Relaxed structures from a DFT study of gaseous ZnCl2(SMe2); name: dichloro(dimethyl sulfide)zinc

They can include metastable forms and fragments. An ion may have rearranged or come apart. Learned potentials proposed many of the starting structures.

The neutral form of ZnCl2(SMe2) (2 C, 2 Cl, 6 H, 1 S and 1 Zn atoms, singlet), relaxed in ωB97X-D3(BJ):
12
pbc="F F F"
Zn -1.97 0.791 0.308
Cl -3.041 -0.779 1.304
Cl -2.089 2.464 -1.03
C 1.119 0.851 -0.824
S 0.374 0.411 0.753
C 0.454 -1.386 0.716
H 2.185 0.626 -0.8
H 0.963 1.921 -0.957
H 0.631 0.32 -1.641
H 1.49 -1.708 0.814
H 0.016 -1.771 -0.204
H -0.133 -1.743 1.562

The cation of ZnCl2(SMe2) (2 C, 2 Cl, 6 H, 1 S and 1 Zn atoms, charge +1, doublet), relaxed in ωB97X-D3(BJ):
12
pbc="F F F"
Zn -3.102 -1.939 0.65
Cl -1.775 -0.672 -0.44
Cl -4.326 -3.171 1.758
C 0.437 1.746 0.381
S 0.753 0.025 0.691
C 1.587 -0.486 -0.793
H -0.184 2.122 1.193
H 1.398 2.268 0.371
H -0.064 1.864 -0.58
H 1.731 -1.564 -0.739
H 0.99 -0.215 -1.664
H 2.555 0.022 -0.827

The anion of ZnCl2(SMe2) (2 C, 2 Cl, 6 H, 1 S and 1 Zn atoms, charge -1, doublet), relaxed in ωB97X-D3(BJ):
12
pbc="F F F"
Zn -0.501 -1.958 -1.32
Cl -1.3 -0.018 -2.35
Cl 1.724 -2.375 -1.816
C 1.27 0.568 0.072
S 0.216 -0.637 0.887
C -1.24 0.379 1.165
H 1.555 1.362 0.765
H 0.747 0.968 -0.798
H 2.149 0.023 -0.271
H -2.003 -0.265 1.605
H -1.602 0.757 0.208
H -1.015 1.197 1.853

The neutral form of ZnCl(SMe2) (2 C, 1 Cl, 6 H, 1 S and 1 Zn atoms, doublet), relaxed in ωB97X-D3(BJ):
11
pbc="F F F"
Zn -1.893 0.509 1.628
Cl -2.191 1.768 -0.174
C 1.209 0.734 0.431
S 0.241 -0.709 0.899
C -0.309 -1.25 -0.727
H 0.585 1.434 -0.124
H 2.068 0.42 -0.162
H 1.561 1.203 1.35
H -0.855 -0.444 -1.219
H -0.968 -2.106 -0.581
H 0.553 -1.558 -1.319

The cation of ZnCl(SMe2) (2 C, 1 Cl, 6 H, 1 S and 1 Zn atoms, charge +1, singlet), relaxed in ωB97X-D3(BJ):
11
pbc="F F F"
Zn 1.896 0.477 0.996
Cl 3.278 0.386 2.512
C 0.048 -1.205 -1.003
S 0.346 0.539 -0.629
C -1.164 1.021 0.243
H -0.77 -1.239 -1.723
H -0.206 -1.766 -0.106
H 0.951 -1.601 -1.468
H -1.037 2.05 0.577
H -1.365 0.361 1.084
H -1.976 0.977 -0.483

The anion of ZnCl(SMe2) (2 C, 1 Cl, 6 H, 1 S and 1 Zn atoms, charge -1, singlet), relaxed in ωB97X-D3(BJ):
11
pbc="F F F"
Zn 0.109 -1.689 -2.682
Cl 1.855 0.077 -2.241
C -1.023 1.112 -0.047
S -0.471 0.668 1.609
C 0.578 -0.734 1.183
H -1.63 2.016 0.041
H -0.166 1.295 -0.696
H -1.626 0.312 -0.48
H 1.337 -0.433 0.46
H -0.015 -1.542 0.752
H 1.051 -1.082 2.103
